Relaxed structures from a DFT study of the reaction C6H13S* + H* → HexSH at a full inhibitor layer of hexanethiol (bound by HexSH + OH* → C6H13S* + H2O; 4.5 per nm²) on amorphous Al2O3 with 7.2 OH per nm²

They can include metastable forms and reference structures, such as a clean host or a free molecule. Learned potentials proposed many of the starting structures, and made any amorphous part.

A slab (Al36C24H60O56S4), relaxed in r2SCAN+rVV10 with the first 52 atoms held:
180
Lattice="10.3634 0 0 -0.0736 10.699 0 0 0 35" pbc="T T F"
H 0.559 4.656 6
H 9.607 0.713 6.199
H 5.632 10.403 6.731
O 0.467 5.129 6.829
O 9.748 10.666 6.761
H 9.216 6.821 7.071
O 5.081 10.394 7.52
H 5.85 3.325 7.611
H 1.074 0.032 7.696
O 8.667 6.339 7.703
O 9.895 2.857 7.856
O 7.309 9.059 7.923
O 7.394 1.112 8.008
O 5.21 2.731 8.013
O 2.407 3.369 8.13
Al 9.449 4.684 8.081
Al 1.776 5.05 8.104
O 2.843 6.349 8.106
Al 8.641 10.293 8.097
O 1.708 0.529 8.281
Al 1.059 2.227 8.485
Al 5.694 1.061 8.626
O 7.882 4.029 8.639
O 9.609 8.793 8.656
Al 8.473 2.212 8.85
Al 5.698 9.097 8.78
Al 8.071 7.672 8.858
O 3.776 9.044 9.201
Al 3.864 3.176 9.336
O 0.419 4.942 9.326
O 9.387 0.712 9.424
Al 3.141 7.388 9.432
O 4.031 1.361 9.509
O 6.329 7.542 9.528
Al 2.936 10.63 9.5
O 5.972 10.427 9.972
Al 6.879 4.149 10.114
O 0.801 2.328 10.245
O 5.134 4.168 10.174
Al 10.305 8.272 10.16
O 1.593 7.613 10.329
O 9.011 7.104 10.36
O 7.605 2.534 10.503
O 2.728 4.054 10.619
Al 0.226 0.58 10.739
O 4.096 6.629 10.674
Al 0.954 4.024 10.781
O 1.936 10.629 10.955
O 7.274 5.504 11.122
Al 5.875 6.843 11.183
O 9.971 9.604 11.252
Al 4.009 4.947 11.604
Al 5.844 10.069 11.638
Al 8.89 5.929 11.688
O 10.1 4.606 11.935
Al 8.022 1.755 12.056
Al 2.007 7.279 12.087
O 9.723 1.254 12.19
O 6.372 8.431 12.2
O 6.845 0.542 12.526
O 2.504 5.669 12.594
O 5.237 5.968 12.625
O 4.397 10.545 12.586
O 4.542 3.531 12.678
Al 2.557 10.467 12.678
O 0.385 7.557 12.776
Al 10.104 9.202 12.917
O 2.811 8.585 13.006
O 2.293 1.5 13.294
O 7.618 2.85 13.408
O 8.722 6.048 13.437
O 0.925 10.263 13.582
Al 0.414 1.289 13.71
Al 3.482 2.656 13.821
Al 5.958 3.384 13.78
Al 9.807 4.585 13.873
Al 7.092 8.461 13.899
Al 5.534 0.376 13.974
O 8.837 8.665 13.981
O 10.341 2.938 14.16
Al 5.177 6.15 14.34
Al 2.321 5.358 14.355
O 5.067 1.97 14.476
Al 9.846 7.107 14.475
O 0.635 5.68 14.62
O 6.695 10.012 14.728
Al 2.895 8.308 14.768
O 9.358 0.844 14.883
O 2.873 3.849 14.866
O 6.009 4.702 14.912
O 3.53 6.645 14.886
O 6.456 7.188 14.886
Al 8.701 2.575 14.959
O 8.655 4.286 15.329
Al 8.057 0.029 15.734
Al 7.464 5.571 15.746
S 4.022 10.034 15.698
H 3.021 1.466 15.986
O 8.837 6.783 15.984
S 0.984 8.371 15.973
O 7.512 1.748 16.104
H 1.913 0.127 16.365
C 2.923 0.51 16.503
H 8.652 7.567 16.537
H 6.862 2.146 16.693
H 1.011 6.146 16.875
C 1.269 7.113 17.302
H 3.371 7.704 17.31
S 8.155 9.523 17.569
H 4.808 2.172 17.672
H 5.401 0.507 17.788
S 6.598 5.247 17.803
H 3.074 6.119 17.94
C 2.67 7.136 17.926
H 0.047 10.349 17.878
C 3.275 0.691 17.97
H 0.504 7.349 18.046
C 4.682 1.221 18.209
H 2.539 1.388 18.392
H 8.788 6.047 18.445
C 9.483 10.442 18.449
H 9.275 0.799 18.487
H 3.076 10.438 18.497
C 7.807 6.052 18.924
H 7.508 7.096 19.053
H 4.665 8.596 19.141
H 6.803 2.543 19.318
C 2.715 7.716 19.334
H 2.186 8.678 19.355
H 7.051 0.81 19.521
C 5.01 1.418 19.684
H 4.687 6.952 19.724
C 4.147 7.902 19.817
H 9.981 8.848 19.802
C 6.496 1.672 19.911
C 9.67 9.898 19.856
H 1.329 0.098 20.04
H 2.169 7.057 20.021
H 4.422 2.25 20.091
H 8.207 4.33 20.148
H 4.709 0.523 20.243
C 7.899 5.373 20.279
H 8.711 9.907 20.387
C 0.411 0.008 20.633
H 6.907 5.344 20.746
H 9.871 6.101 20.714
H 0.04 1.032 20.772
H 6.197 9.338 21.001
C 8.885 6.093 21.194
C 4.25 8.42 21.244
H 8.588 7.145 21.294
H 3.69 9.359 21.328
C 6.848 1.895 21.375
H 7.924 2.025 21.515
H 6.253 7.7 21.648
C 5.694 8.639 21.676
H 6.356 2.788 21.767
H 1.114 9.1 21.827
H 3.759 7.715 21.925
H 6.533 1.045 21.986
C 0.684 10.098 21.984
H 2.611 0.475 22.165
H 1.163 6.711 22.168
H 9.324 4.431 22.492
C 8.983 5.47 22.582
H 10.131 9.945 22.568
H 5.761 9.041 22.689
C 1.737 0.246 22.787
H 1.273 1.211 23.02
H 1.37 5.179 23.016
H 7.978 5.424 23.015
C 1.008 6.206 23.123
C 9.905 6.226 23.538
H 9.564 7.264 23.617
H 2.631 9.323 23.843
H 1.637 6.707 23.861
C 2.111 10.258 24.069
H 9.81 5.794 24.539
H 2.861 0.185 24.651
H 1.254 10.012 24.7
